Relaxed structures from a DFT study of an O vacancy near the interface of amorphous Al2O3 on amorphous SiO2

They can include metastable forms and reference structures, such as a clean host or a free molecule. Learned potentials proposed many of the starting structures, and made any amorphous part.

A periodic cell (Al52O147Si35), relaxed in r2SCAN:
234
Lattice="11 0 0 0 11 0 0 0 24.3453" pbc="T T T"
Al 2.096 8.847 0.023
O 3.629 1.257 0.087
Al 2.473 2.574 0.06
O 3.84 9.296 0.141
O 0.822 1.948 0.228
Si 6.921 7.369 0.344
O 3.053 6.012 0.386
Si 8.695 5.197 0.537
Al 10.45 2.906 0.779
O 1.748 10.417 0.806
Al 0.172 0.372 0.901
Al 5.716 4.69 0.881
Al 9.755 7.81 1.143
O 7.963 8.312 1.24
O 9.573 1.467 1.268
O 5.909 6.498 1.327
Al 3.484 10.789 1.308
O 7.469 4.415 1.368
O 1.87 8.055 1.6
O 5.195 0.357 1.682
O 2.735 3.245 1.717
O 9.477 6.085 1.693
Al 2.444 6.461 1.924
O 10.944 3.603 2.323
O 10.527 8.582 2.463
O 0.345 0.009 2.683
Al 8.556 1.29 2.662
Al 4.217 3.491 2.68
Al 1.265 9.409 2.681
Al 7.438 9.147 2.841
O 7.528 10.891 2.782
O 1.319 5.492 2.906
Al 1.587 3.631 3.025
Al 10.424 5.232 2.967
Al 5.441 6.834 3.032
O 3.029 10.22 2.991
O 7.145 2.353 3.118
Al 5.931 0.952 3.201
Al 7.319 4.146 3.173
O 3.693 6.574 3.242
O 5.902 8.458 3.168
O 4.532 2.09 3.733
O 8.921 4.445 3.751
O 6.325 5.5 3.95
O 1.637 2.123 4.039
Al 0.284 1.003 4.09
O 9.559 1.475 4.094
O 3.088 4.098 4.119
O 8.489 8.464 4.06
Al 10.277 8.089 4.235
O 10.309 6.347 4.319
O 1.031 8.693 4.377
Al 3.878 10.348 4.527
O 5.57 10.889 4.624
Al 3.06 5.795 4.743
Al 3.215 2.321 5.01
Al 9.249 5.262 5.366
O 10.864 3.335 5.536
O 3.595 8.861 5.486
O 3.03 0.547 5.586
Al 9.382 2.424 5.561
O 0.249 10.97 5.556
O 4.41 5.737 5.824
Al 6.25 5.962 5.804
Al 7.934 8.255 5.753
Al 1.9 8.401 5.846
O 8.034 6.428 5.923
O 8.367 3.747 6.099
O 2.006 6.642 6.053
O 7.999 10.075 6.093
Al 6.521 0.085 6.167
O 6.134 7.754 6.164
O 9.896 8.392 6.184
Al 9.713 10.446 6.494
Al 1.65 0.182 6.618
O 6.592 1.731 6.559
O 3.481 3.063 6.639
O 10.356 5.555 6.76
Al 4.744 8.612 6.805
O 9.462 1.255 6.853
Al 10.99 3.983 7.12
O 6.103 4.652 7.071
Al 7.111 3.219 7.186
O 5.623 10.061 7.224
Al 4.34 4.598 7.286
O 1.742 9.516 7.303
Al 9.888 7.01 7.623
O 1.308 1.486 7.736
O 1.568 4.302 7.725
Al 1.865 6.023 7.794
O 10.177 10.479 8.228
Al 2.528 2.855 8.275
Al 10.538 1.33 8.386
O 10.148 3.14 8.438
O 3.544 5.904 8.352
O 0.519 7.03 8.473
O 8.795 8.148 8.535
O 4.024 8.768 8.458
O 8.735 5.714 8.756
O 4.255 3.601 8.946
O 7.359 3.319 8.983
Al 2.458 9.39 8.988
Al 5.735 9.623 8.963
Al 8.96 9.736 9.257
O 7.345 10.411 9.309
Al 8.98 4.075 9.389
Al 7.772 7.02 9.416
O 6.244 7.939 9.624
O 5.074 0.118 9.708
Al 5.815 3.656 9.851
O 2.448 10.868 9.95
O 1.925 2.753 9.96
O 10.852 1.04 10.214
Al 3.698 5.377 10.163
O 1.765 5.48 10.23
Al 0.708 6.91 10.262
O 1.927 8.242 10.308
O 5.599 5.297 10.404
Al 6.684 0.651 10.514
Al 1.605 1.249 10.829
O 8.306 1.246 10.925
O 9.801 4.17 10.927
O 9.518 9.883 10.877
O 5.919 2.41 11.117
O 7.793 6.75 11.15
O 4.022 6.908 11.126
Al 4.045 10.836 11.104
Si 9.658 0.433 11.239
Al 5.876 6.984 11.227
O 10.329 7.266 11.194
Al 1.516 3.968 11.308
Si 2.946 8.012 11.636
O 3.336 4.16 11.693
O 3.691 9.355 11.913
O 5.831 10.914 11.939
O 3.106 1.002 12.049
O 0.953 2.364 12.222
Si 9.066 7.084 12.167
O 7.611 3.978 12.252
Si 9.191 4.295 12.425
Si 6.45 2.958 12.614
O 0.919 4.944 12.656
O 10.176 0.637 12.754
O 2.004 7.376 12.761
O 6.021 7.761 12.802
O 9.273 5.763 13.071
O 8.582 8.246 13.177
O 5.327 3.861 13.346
Si 3.723 4.027 13.29
Si 10.8 2.014 13.353
O 9.749 3.208 13.449
Si 6.098 0.237 13.506
O 6.87 1.68 13.518
Si 1.675 5.991 13.586
Si 3.238 1.105 13.691
Si 7.08 8.401 13.829
O 3.117 2.69 14.007
O 3.113 5.324 14.049
O 6.888 10.008 14.143
O 4.651 0.498 14.176
O 2.112 0.187 14.389
O 0.749 6.445 14.801
O 0.179 1.737 14.892
O 7.005 7.71 15.291
Si 1.079 0.587 15.581
O 0.231 10.353 16.147
Si 0.047 6.471 16.236
O 9.837 5.404 16.392
O 10.433 7.942 16.516
O 1.933 1.212 16.779
Si 6.869 7.771 16.898
O 1.177 6.111 17.318
O 5.439 7.138 17.329
Si 10.728 9.322 17.295
O 7.082 9.344 17.376
O 8.21 1.103 17.553
O 7.866 6.684 17.558
Si 8.885 5.449 17.711
O 1.591 3.553 17.81
O 8.229 3.946 17.84
O 3.159 8.027 17.905
O 9.455 9.899 18.086
Si 7.98 10.533 18.099
Si 1.846 2.009 18.163
Si 1.869 5.063 18.314
O 3.454 5.436 18.288
Si 4.224 6.88 18.337
Si 8.037 2.466 18.495
O 0.786 9.041 18.469
O 3.255 1.862 18.943
O 6.513 2.258 19.048
O 9.789 5.911 18.979
Si 2.277 8.827 18.984
O 0.74 1.28 19.138
O 2.954 10.261 19.174
O 7.308 10.799 19.569
O 9.059 2.402 19.783
O 1.157 5.162 19.774
Si 3.375 0.593 19.948
O 4.676 7.064 19.901
Si 6.359 1.024 20.106
Si 10.688 5.634 20.298
O 4.894 0.443 20.355
O 2.311 7.957 20.355
Si 0.771 1.157 20.782
O 9.757 4.603 21.125
Si 3.646 7.417 21.118
O 2.321 0.83 21.181
Si 9.709 3.013 21.154
O 0.27 2.591 21.31
O 10.965 6.786 21.36
O 10.765 0.109 21.468
O 6.72 1.679 21.514
O 4.239 8.685 21.941
O 3.407 6.162 22.101
O 9.759 8.866 22.077
O 8.933 2.513 22.476
Si 10.907 7.823 22.573
Si 9.823 10.385 22.59
O 8.345 0.019 22.693
Si 7.702 1.501 22.758
O 1.376 8.438 22.889
O 5.546 10.704 23.176
O 2.623 3.849 23.268
Si 4.949 9.252 23.252
Si 3.516 5.18 23.4
O 6.114 8.191 23.63
O 5.069 4.733 23.652
O 7.844 6.239 23.976
O 10.413 7.279 24.011
O 6.864 1.876 24.099
O 10.395 10.334 24.098
Al 5.404 0.972 24.336
O 9.713 4.188 24.26

A periodic cell (Al52O147Si35, charge +1, net moment 1 μB), relaxed in r2SCAN:
234
Lattice="11 0 0 0 11 0 0 0 24.3453" pbc="T T T"
O 3.547 1.289 0.052
Al 2.43 2.636 0.069
Si 9.398 5.848 0.091
Al 2.042 8.927 0.056
O 3.776 9.363 0.136
O 10.263 10.072 0.113
O 0.761 2.015 0.256
Al 6.429 4.9 0.34
O 3.074 6.129 0.391
Si 6.968 7.48 0.37
Al 10.384 3.049 0.753
O 1.672 10.503 0.836
Al 9.863 8.375 1.024
Al 0.133 0.49 1.093
O 8.026 8.451 1.159
O 9.536 1.565 1.272
O 6.037 6.477 1.27
Al 3.436 10.869 1.315
O 7.618 4.272 1.36
O 9.7 6.395 1.592
O 1.73 8.124 1.597
O 5.132 0.459 1.665
O 2.793 3.33 1.701
Al 2.44 6.566 1.929
O 10.94 3.721 2.279
O 10.486 8.863 2.54
Al 8.494 1.332 2.67
O 7.473 10.919 2.699
O 0.401 0.258 2.842
Al 4.207 3.517 2.763
Al 7.432 9.187 2.839
Al 1.237 9.581 2.782
Al 10.401 5.365 2.896
O 1.339 5.57 2.9
Al 1.597 3.732 2.982
Al 5.474 6.814 2.952
O 5.897 8.46 2.988
O 3.025 10.253 2.978
O 7.085 2.378 3.13
Al 7.366 4.168 3.068
Al 5.902 0.982 3.193
O 3.722 6.635 3.202
O 8.943 4.518 3.71
O 4.5 2.088 3.756
O 6.328 5.503 3.905
O 1.642 2.275 4.036
O 8.442 8.434 4.04
O 3.126 4.172 4.104
O 9.354 1.369 4.173
Al 10.268 8.155 4.246
Al 0.164 1.303 4.339
O 10.297 6.414 4.291
O 1.049 8.716 4.388
Al 3.862 10.373 4.524
O 5.572 10.888 4.605
Al 3.089 5.856 4.713
Al 3.178 2.333 5.012
Al 9.228 5.273 5.31
O 3.608 8.867 5.455
O 2.99 0.555 5.561
O 10.765 2.773 5.608
O 0.215 10.967 5.603
Al 9.032 2.153 5.729
O 4.417 5.773 5.818
Al 6.236 5.968 5.765
Al 7.953 8.231 5.751
Al 1.918 8.38 5.844
O 8.046 6.411 5.971
O 1.996 6.619 6.003
Al 6.599 0.057 6.106
O 6.147 7.774 6.096
O 8.03 10.018 6.087
O 8.459 3.777 6.15
O 9.904 8.357 6.154
O 6.994 1.744 6.266
Al 1.637 0.137 6.622
O 3.51 3.035 6.625
O 10.425 5.402 6.641
Al 9.756 10.324 6.569
Al 4.774 8.649 6.762
Al 10.927 3.758 7.027
O 6.082 4.621 7.007
O 9.384 1.068 7.053
Al 7.132 3.254 7.155
O 5.644 10.117 7.197
Al 4.319 4.582 7.261
O 1.778 9.472 7.293
O 1.51 4.174 7.632
Al 9.853 6.832 7.586
Al 1.785 5.903 7.7
O 1.332 1.403 7.782
Al 2.512 2.799 8.281
O 3.459 5.824 8.31
O 10.284 10.306 8.292
O 0.474 6.901 8.425
O 4.074 8.756 8.417
Al 10.559 1.204 8.45
O 10.153 3.028 8.45
O 8.804 8.046 8.496
O 8.75 5.611 8.698
O 7.333 3.253 8.942
O 4.247 3.552 8.928
Al 5.77 9.582 8.941
Al 2.495 9.353 8.972
Al 9.002 9.615 9.281
O 7.388 10.333 9.306
Al 8.995 3.975 9.378
Al 7.775 6.927 9.376
O 6.259 7.869 9.571
O 5.112 0.069 9.706
Al 5.799 3.589 9.846
O 1.928 2.689 9.974
O 2.487 10.821 9.953
Al 3.67 5.306 10.129
O 1.747 5.397 10.225
Al 0.705 6.835 10.21
O 1.931 8.171 10.242
O 10.873 0.94 10.261
O 5.596 5.242 10.351
Al 6.715 0.578 10.519
Al 1.625 1.183 10.853
O 8.327 1.185 10.933
O 9.81 4.102 10.914
O 9.5 9.801 10.919
O 5.928 2.354 11.112
O 7.798 6.668 11.109
O 4.018 6.84 11.072
O 10.328 7.199 11.145
Al 4.067 10.786 11.105
Al 5.87 6.925 11.174
Si 9.662 0.348 11.273
Al 1.51 3.904 11.315
Si 2.945 7.947 11.58
O 3.34 4.102 11.683
O 3.705 9.279 11.861
O 5.834 10.868 11.942
O 3.1 0.911 12.092
Si 9.069 7.017 12.128
O 0.958 2.297 12.242
O 7.619 3.927 12.229
Si 9.2 4.235 12.412
Si 6.46 2.911 12.605
O 0.92 4.874 12.668
O 1.997 7.317 12.703
O 6.019 7.726 12.734
O 10.173 0.569 12.788
O 9.287 5.707 13.045
O 8.579 8.174 13.143
O 5.341 3.825 13.331
Si 3.736 3.989 13.279
Si 10.798 1.955 13.366
O 9.746 3.149 13.445
Si 6.116 0.194 13.506
O 6.883 1.638 13.514
Si 1.683 5.949 13.557
Si 3.258 1.063 13.731
Si 7.074 8.351 13.773
O 3.142 2.654 14.013
O 3.124 5.293 14.029
O 6.913 9.956 14.117
O 4.678 0.452 14.195
O 2.164 0.183 14.522
O 0.766 6.441 14.769
O 0.171 1.691 14.912
O 6.951 7.651 15.231
Si 1.055 0.561 15.645
Si 0.046 6.426 16.189
O 0.226 10.285 16.155
O 9.833 5.351 16.308
O 10.42 7.88 16.528
Si 6.845 7.736 16.833
O 1.767 1.184 16.938
O 1.172 6.057 17.277
O 5.411 7.154 17.326
O 7.101 9.307 17.302
Si 10.722 9.258 17.3
O 7.825 6.616 17.47
O 8.256 1.066 17.595
Si 8.851 5.389 17.599
O 8.207 3.888 17.773
O 1.526 3.541 17.964
O 3.161 8.083 17.978
O 9.452 9.834 18.102
Si 7.982 10.476 18.068
Si 1.758 1.991 18.31
Si 1.859 5.077 18.335
O 3.438 5.467 18.32
Si 4.218 6.91 18.356
Si 8.044 2.443 18.499
O 0.758 8.981 18.504
O 9.751 5.844 18.876
O 3.206 1.858 19.022
O 6.527 2.204 19.061
Si 2.241 8.833 19.06
O 0.704 1.282 19.38
O 2.83 10.286 19.357
O 7.265 10.701 19.524
O 9.052 2.499 19.819
O 1.149 5.285 19.795
O 4.692 7.095 19.919
Si 3.348 0.623 20.057
Si 6.364 0.942 20.081
Si 10.643 5.711 20.195
O 4.882 0.432 20.385
O 2.3 7.949 20.428
Si 0.8 1.24 21.026
O 9.777 4.735 21.148
O 10.783 7.017 21.129
Si 3.675 7.441 21.141
Si 9.66 3.141 21.19
O 2.373 0.953 21.346
O 6.828 1.511 21.486
O 0.188 2.662 21.464
O 10.942 0.201 21.956
O 4.229 8.733 21.964
O 3.453 6.202 22.138
O 9.647 9.043 22.158
Si 10.798 7.929 22.405
O 8.785 2.778 22.509
Si 7.664 1.653 22.816
Si 9.827 10.469 22.874
O 1.194 8.457 22.985
O 8.467 0.266 23.067
O 5.558 10.744 23.23
O 2.641 3.927 23.308
Si 4.928 9.303 23.281
Si 3.556 5.241 23.456
O 5.108 4.761 23.648
O 6.098 8.23 23.651
O 10.141 7.228 23.808
O 6.692 2.085 24.031
O 7.811 6.206 23.977
O 10.032 4.455 24.117
Al 5.323 1.061 24.323

A periodic cell (Al52O147Si35, charge -1, net moment 1 μB), relaxed in r2SCAN:
234
Lattice="11 0 0 0 11 0 0 0 24.3453" pbc="T T T"
Al 5.395 1.081 0.064
O 3.572 1.202 0.112
Al 2.526 2.605 0.113
Al 2.123 8.771 0.065
O 3.849 9.261 0.179
O 0.867 1.971 0.271
O 3.004 6.059 0.36
Si 6.901 7.3 0.355
Si 8.702 5.149 0.533
Al 10.473 2.899 0.806
Al 5.738 4.463 0.786
O 1.726 10.344 0.831
Al 0.196 0.374 0.875
Al 9.726 7.758 1.17
O 9.592 1.454 1.266
O 7.503 4.345 1.349
O 5.931 6.403 1.33
O 7.951 8.255 1.255
Al 3.481 10.764 1.31
O 1.857 8.017 1.648
O 5.182 0.333 1.705
O 9.492 6.035 1.69
O 2.762 3.308 1.757
Al 2.441 6.422 1.944
O 10.946 3.583 2.364
O 10.493 8.583 2.459
Al 8.548 1.273 2.644
O 0.329 0.006 2.671
Al 4.317 3.456 2.662
Al 1.251 9.41 2.666
Al 7.405 9.122 2.824
O 7.53 10.864 2.767
O 1.306 5.483 2.95
Al 10.399 5.195 2.998
Al 5.451 6.792 3.009
O 3.01 10.219 3
O 7.147 2.32 3.132
Al 1.607 3.628 3.066
O 5.86 8.443 3.121
Al 5.931 0.935 3.202
Al 7.216 4.151 3.174
O 3.698 6.54 3.245
O 4.514 2.044 3.748
O 8.862 4.427 3.772
O 1.642 2.092 4.038
O 6.416 5.628 4.034
Al 0.272 1.001 4.077
O 9.543 1.454 4.09
O 8.451 8.462 4.073
O 3.058 4.072 4.194
Al 10.249 8.098 4.225
O 10.251 6.353 4.316
O 1.001 8.698 4.37
Al 3.872 10.367 4.52
O 5.577 10.871 4.633
Al 3.066 5.776 4.743
Al 3.215 2.331 5.014
Al 9.194 5.281 5.367
Al 9.361 2.432 5.535
O 10.867 3.3 5.528
O 3.578 8.878 5.484
O 3.039 0.552 5.609
O 0.245 10.975 5.556
O 4.404 5.753 5.85
Al 6.245 6.003 5.836
Al 7.921 8.286 5.768
Al 1.885 8.406 5.825
O 1.994 6.65 6.038
O 8.374 3.759 6.138
O 8.059 6.474 6.054
O 7.987 10.095 6.115
Al 6.508 0.101 6.171
O 6.128 7.789 6.183
O 9.889 8.42 6.18
Al 9.71 10.455 6.484
Al 1.646 0.186 6.611
O 6.574 1.745 6.58
O 3.49 3.054 6.676
O 10.357 5.545 6.738
O 9.451 1.266 6.843
Al 4.726 8.64 6.797
Al 10.972 3.971 7.099
O 6.098 4.676 7.106
Al 7.098 3.234 7.196
O 5.603 10.086 7.235
Al 4.328 4.613 7.294
O 1.729 9.516 7.3
Al 9.836 6.996 7.581
O 1.298 1.482 7.744
O 1.547 4.301 7.72
Al 1.831 6.026 7.753
O 10.161 10.489 8.226
Al 2.509 2.86 8.27
Al 10.523 1.334 8.37
O 10.146 3.141 8.442
O 3.502 5.915 8.353
O 0.484 7.018 8.457
O 8.783 8.148 8.537
O 4.017 8.777 8.463
O 8.73 5.712 8.768
O 7.352 3.318 8.999
O 4.237 3.642 8.983
Al 2.441 9.385 8.976
Al 5.722 9.626 8.961
Al 8.949 9.737 9.248
O 7.333 10.412 9.317
Al 8.977 4.074 9.386
Al 7.762 7.02 9.416
O 6.235 7.942 9.633
O 5.062 0.123 9.712
Al 5.811 3.668 9.861
O 1.917 2.755 9.962
O 2.431 10.859 9.951
Al 3.683 5.367 10.146
O 10.835 1.043 10.213
Al 0.684 6.901 10.235
O 1.743 5.475 10.253
O 1.907 8.233 10.299
O 5.599 5.306 10.418
Al 6.671 0.65 10.515
Al 1.589 1.248 10.815
O 8.29 1.244 10.94
O 9.785 4.166 10.934
O 9.507 9.883 10.871
O 5.907 2.414 11.126
O 4.007 6.902 11.119
Al 4.025 10.828 11.094
Si 9.646 0.431 11.236
O 7.788 6.756 11.153
Al 5.862 6.986 11.226
O 10.33 7.264 11.205
Al 1.508 3.969 11.315
Si 2.927 8.003 11.624
O 3.327 4.157 11.703
O 3.672 9.347 11.906
O 5.819 10.907 11.941
O 3.103 1.007 12.037
O 0.943 2.358 12.219
Si 9.06 7.083 12.167
O 7.596 3.98 12.272
Si 9.177 4.295 12.429
Si 6.438 2.954 12.621
O 0.913 4.926 12.682
O 10.165 0.633 12.753
O 1.999 7.371 12.766
O 6.011 7.753 12.809
O 9.263 5.763 13.076
O 8.575 8.244 13.183
Si 10.79 2.013 13.348
Si 3.711 4.025 13.296
O 5.315 3.854 13.362
Si 6.084 0.231 13.505
O 6.855 1.674 13.524
O 9.736 3.203 13.45
Si 1.671 5.989 13.592
Si 3.228 1.103 13.676
Si 7.072 8.396 13.833
O 3.105 2.684 14.008
O 3.109 5.322 14.061
O 6.874 10.003 14.147
O 4.635 0.491 14.174
O 2.093 0.18 14.355
O 0.752 6.452 14.812
O 0.175 1.744 14.887
O 7.002 7.709 15.299
Si 1.09 0.6 15.564
O 0.243 10.379 16.155
Si 0.063 6.492 16.252
O 9.856 5.424 16.421
O 10.45 7.966 16.523
O 1.987 1.239 16.723
Si 6.878 7.782 16.907
O 1.195 6.142 17.333
Si 10.74 9.348 17.302
O 5.454 7.149 17.352
O 7.092 9.359 17.37
O 8.207 1.12 17.539
O 7.885 6.704 17.57
Si 8.902 5.469 17.739
O 1.634 3.581 17.753
O 8.243 3.965 17.854
O 3.159 8.025 17.896
Si 1.888 2.038 18.108
O 9.461 9.92 18.083
Si 7.984 10.553 18.095
Si 1.887 5.077 18.312
O 3.472 5.451 18.308
Si 4.234 6.9 18.359
Si 8.048 2.478 18.496
O 0.804 9.08 18.469
O 3.286 1.893 18.908
O 9.797 5.931 19.013
Si 2.303 8.866 18.966
O 0.763 1.312 19.054
O 6.526 2.278 19.052
O 3.011 10.296 19.072
O 7.31 10.817 19.559
O 9.077 2.386 19.769
O 1.159 5.132 19.762
Si 3.399 0.609 19.9
O 4.674 7.112 19.916
Si 6.373 1.045 20.116
O 4.904 0.467 20.349
Si 10.703 5.609 20.325
O 2.331 8.048 20.362
Si 0.778 1.15 20.696
O 2.317 0.801 21.106
O 9.757 4.566 21.122
Si 3.649 7.477 21.145
Si 9.733 2.975 21.151
O 10.735 0.093 21.294
O 0.303 2.577 21.263
O 0.019 6.718 21.416
O 6.739 1.693 21.521
O 4.278 8.722 21.969
O 9.846 8.844 22.016
O 3.356 6.201 22.078
O 8.991 2.423 22.465
Si 9.855 10.38 22.479
Si 10.957 7.808 22.59
O 8.341 10.934 22.555
Si 7.738 1.423 22.746
O 1.431 8.399 22.905
O 2.711 3.855 23.289
Si 4.976 9.28 23.305
O 5.528 10.752 23.257
Si 3.539 5.236 23.393
O 5.121 4.924 23.586
O 6.13 8.196 23.664
O 7.877 6.214 23.973
O 10.426 7.324 24.031
O 10.457 10.455 23.957
O 6.976 1.787 24.116
O 9.748 4.165 24.247

A periodic cell (Al52O147Si35, charge +1, net moment 1 μB), relaxed in r2SCAN:
234
Lattice="11 0 0 0 11 0 0 0 24.3453" pbc="T T T"
Al 5.678 1.212 0.147
Al 2.144 2.751 0.131
O 0.529 2.12 0.198
O 2.79 6.391 0.232
O 3.535 9.366 0.214
Si 6.701 7.462 0.416
Si 8.422 5.23 0.504
O 5.07 2.794 0.703
Al 5.497 4.566 0.818
Al 10.958 0.559 0.916
O 2.936 1.273 0.891
Al 10.164 2.995 0.853
Al 9.576 7.765 1.199
O 5.7 6.549 1.339
O 7.82 8.336 1.315
O 9.445 1.443 1.377
O 7.244 4.425 1.355
Al 3.547 10.704 1.45
O 1.732 8.102 1.637
O 5.173 0.4 1.725
O 2.54 3.613 1.683
O 9.263 6.057 1.663
Al 3.875 2.494 1.991
Al 2.29 6.444 1.999
O 10.737 3.613 2.372
O 10.36 8.544 2.525
O 0.409 10.944 2.523
Al 8.409 1.281 2.764
O 1.031 5.566 2.765
Al 1.076 9.271 2.797
Al 7.262 9.122 2.928
O 7.402 10.876 2.894
Al 10.203 5.242 2.96
O 2.9 10.121 2.987
Al 1.419 3.744 3.092
Al 5.258 6.812 3.057
O 7.01 2.358 3.159
Al 7.101 4.182 3.186
O 5.692 8.469 3.165
Al 5.836 0.965 3.331
O 3.5 6.536 3.308
O 4.31 2.054 3.632
O 1.569 2.055 3.788
O 8.72 4.452 3.753
Al 0.245 0.952 4.012
O 6.204 5.558 3.983
O 9.513 1.407 4.092
O 8.313 8.405 4.115
O 10.137 6.313 4.336
Al 10.105 8.042 4.32
O 2.536 4.157 4.442
O 0.892 8.611 4.441
Al 3.727 10.354 4.562
O 5.422 10.888 4.681
Al 2.924 5.786 4.886
Al 3.019 2.426 4.968
Al 9.095 5.236 5.39
O 2.856 0.588 5.521
O 10.877 3.18 5.536
O 3.462 8.876 5.52
O 0.161 10.93 5.496
Al 9.358 2.35 5.584
Al 6.137 5.958 5.833
Al 7.812 8.234 5.832
O 4.328 5.703 5.863
Al 1.778 8.391 5.929
O 7.926 6.409 6.013
O 8.35 3.688 6.109
O 7.904 10.053 6.12
Al 6.434 0.062 6.207
O 1.924 6.663 6.175
O 6.016 7.751 6.173
O 9.794 8.373 6.187
O 6.546 1.72 6.504
Al 9.631 10.401 6.514
Al 1.534 0.189 6.601
O 3.451 2.984 6.653
O 10.279 5.489 6.727
Al 4.629 8.606 6.83
O 9.388 1.196 6.875
Al 10.964 3.935 7.083
O 6.045 4.607 7.056
Al 7.065 3.189 7.179
O 5.526 10.046 7.244
Al 4.28 4.534 7.3
O 1.635 9.546 7.326
Al 9.795 6.915 7.648
O 1.225 1.468 7.74
O 1.532 4.269 7.707
Al 1.81 5.981 7.916
O 10.121 10.439 8.241
Al 2.48 2.813 8.27
Al 10.472 1.302 8.405
O 10.1 3.114 8.416
O 3.518 5.861 8.37
O 0.412 6.994 8.485
O 8.72 8.119 8.52
O 3.923 8.766 8.474
O 8.682 5.686 8.746
O 4.213 3.55 8.947
O 7.316 3.292 8.973
Al 2.372 9.422 8.997
Al 5.669 9.604 8.976
Al 8.908 9.696 9.279
O 7.29 10.375 9.319
Al 8.942 4.044 9.377
Al 7.696 6.988 9.393
O 6.166 7.903 9.57
O 5.027 0.117 9.698
Al 5.769 3.633 9.841
O 1.86 2.758 9.949
O 2.394 10.898 9.948
O 10.799 1.03 10.225
Al 3.655 5.355 10.16
O 1.695 5.489 10.168
Al 0.628 6.921 10.269
O 1.842 8.255 10.287
O 5.545 5.277 10.389
Al 6.637 0.637 10.51
Al 1.55 1.265 10.834
O 8.258 1.234 10.919
O 9.778 4.17 10.91
O 9.47 9.876 10.895
O 5.87 2.394 11.107
O 7.717 6.732 11.124
O 3.949 6.906 11.084
Al 3.994 10.858 11.091
Al 5.797 6.973 11.172
O 10.245 7.275 11.178
Si 9.608 0.426 11.254
Al 1.441 3.982 11.279
Si 2.889 8.025 11.594
O 3.271 4.178 11.664
O 3.63 9.367 11.87
O 5.776 10.919 11.935
O 3.07 1.034 12.035
Si 8.983 7.082 12.144
O 0.902 2.386 12.214
O 7.571 3.967 12.198
Si 9.143 4.302 12.401
Si 6.411 2.957 12.592
O 0.867 4.98 12.621
O 1.943 7.4 12.719
O 5.921 7.824 12.691
O 10.13 0.654 12.767
O 9.203 5.768 13.053
O 8.493 8.256 13.132
Si 10.754 2.042 13.349
O 5.288 3.88 13.305
Si 3.684 4.056 13.258
O 9.692 3.225 13.439
Si 6.052 0.247 13.498
O 6.833 1.687 13.507
Si 1.636 6.02 13.55
Si 3.21 1.147 13.672
Si 6.978 8.404 13.743
O 3.081 2.729 13.991
O 3.078 5.359 14.008
O 6.813 9.996 14.132
O 4.613 0.534 14.174
O 2.082 0.241 14.373
O 0.734 6.498 14.773
O 0.164 1.817 14.89
O 6.843 7.582 15.13
Si 1.078 0.676 15.568
O 0.223 10.432 16.095
Si 0.097 6.51 16.233
O 9.933 5.386 16.376
O 10.511 7.981 16.579
Si 6.886 7.736 16.726
O 1.954 1.306 16.758
O 7.257 9.313 17.001
O 1.274 6.193 17.277
O 7.848 6.6 17.346
Si 10.787 9.411 17.269
O 5.482 7.294 17.387
O 8.162 1.103 17.475
Si 8.882 5.409 17.615
O 1.907 3.688 17.844
O 8.217 3.908 17.804
Si 7.99 10.481 17.869
O 3.268 8.342 17.97
O 9.495 9.957 18.05
Si 2.12 2.125 18.118
Si 1.97 5.221 18.336
O 3.512 5.709 18.418
Si 4.279 7.148 18.409
O 0.896 9.341 18.429
Si 8.196 2.418 18.483
O 3.595 1.862 18.754
O 9.72 5.946 18.9
Si 2.331 9.083 19.051
O 1.058 1.521 19.21
O 7.122 10.509 19.233
O 6.932 2.144 19.489
O 9.471 2.403 19.512
O 3.038 10.435 19.543
O 1.142 5.317 19.741
Si 3.65 0.842 20.016
O 4.704 7.357 19.985
Si 6.662 0.704 20.206
Si 10.637 5.725 20.203
O 2.244 8.083 20.332
O 5.112 0.634 20.582
Si 1.123 1.369 20.824
Si 9.754 3.026 20.989
O 9.851 4.602 21.031
Si 3.563 7.575 21.123
O 2.702 1.45 21.212
O 10.664 6.921 21.262
O 0.58 10.976 21.441
O 0.202 2.497 21.499
O 7.431 0.414 21.593
O 8.575 2.674 22.024
O 3.252 6.243 21.985
O 4.077 8.784 22.099
O 9.971 9.152 22.248
Si 10.808 7.8 22.582
Si 8.158 1.288 22.722
Si 10.685 10.505 22.693
O 1.362 8.136 22.861
O 9.543 0.56 23.15
O 2.489 3.996 23.335
Si 3.362 5.349 23.326
O 5.048 0.027 23.387
Si 4.733 9.48 23.368
O 4.904 5.088 23.638
O 5.961 8.528 23.841
O 7.287 1.521 24.035
O 7.617 6.348 23.986
O 10.229 7.33 24.019
O 0.458 10.342 24.141
O 9.385 4.156 24.215
Al 2.227 8.138 24.304
